Relaxed structures from a DFT study of perovskite CaHfO3; (001) film at +1% biaxial strain

They can include metastable forms, forms that only their symmetry keeps from distorting, and reference structures, such as a clean host or a free molecule. Many lattices were held, and may come from another functional. Learned potentials proposed many of the starting structures, and made any amorphous part.

A crystal, started in the perovskite structure (CaHfO3), loosely relaxed in PBEsol while clamped as a (001) film:
{"group": "Pnma", "cell": {"a": 5.677, "b": 7.899, "c": 5.677}, "sites": [["Ca", "4c", 0.045, 0.25, 0.011], ["Hf", "4b", 0, 0, 0.5], ["O", "4c", 0.0389, 0.75, 0.3937], ["O", "8d", 0.2025, 0.5557, 0.7975]]}

A crystal, started in the perovskite structure (CaHfO3), relaxed in PBEsol while clamped as a (001) film:
{"group": "P2_1/m", "cell": {"a": 5.54, "b": 8.028, "c": 5.728, "beta": 90.86}, "sites": [["Ca", "2e", 0.0154, 0.75, 0.0503], ["Ca", "2e", 0.488, 0.75, 0.5501], ["Hf", "2b", 0.5, 0, 0], ["Hf", "2c", 0, 0, 0.5], ["O", "2e", 0.1034, 0.25, 0.5407], ["O", "2e", 0.3961, 0.25, 0.0367], ["O", "4f", 0.1979, 0.5573, 0.7993], ["O", "4f", 0.3015, 0.5543, 0.299]]}

A crystal, started in the perovskite structure (CaHfO3), relaxed in r2SCAN+rVV10 while clamped as a (001) film:
{"group": "P2_1/m", "cell": {"a": 5.545, "b": 8.032, "c": 5.729, "beta": 90.86}, "sites": [["Ca", "2e", 0.0148, 0.75, 0.0501], ["Ca", "2e", 0.4885, 0.75, 0.5501], ["Hf", "2b", 0.5, 0, 0], ["Hf", "2c", 0, 0, 0.5], ["O", "2e", 0.1019, 0.25, 0.5397], ["O", "2e", 0.3976, 0.25, 0.0357], ["O", "4f", 0.1976, 0.5562, 0.7995], ["O", "4f", 0.3018, 0.5532, 0.2992]]}

A crystal, started in the perovskite structure (CaHfO3), relaxed in LDA while clamped as a (001) film:
{"group": "P2_1/m", "cell": {"a": 5.481, "b": 7.954, "c": 5.682, "beta": 90.86}, "sites": [["Ca", "2e", 0.0166, 0.75, 0.0528], ["Ca", "2e", 0.4869, 0.75, 0.5526], ["Hf", "2b", 0.5, 0, 0], ["Hf", "2c", 0, 0, 0.5], ["O", "2e", 0.1064, 0.25, 0.5425], ["O", "2e", 0.3932, 0.25, 0.0384], ["O", "4f", 0.1968, 0.5593, 0.8], ["O", "4f", 0.3026, 0.556, 0.2998]]}
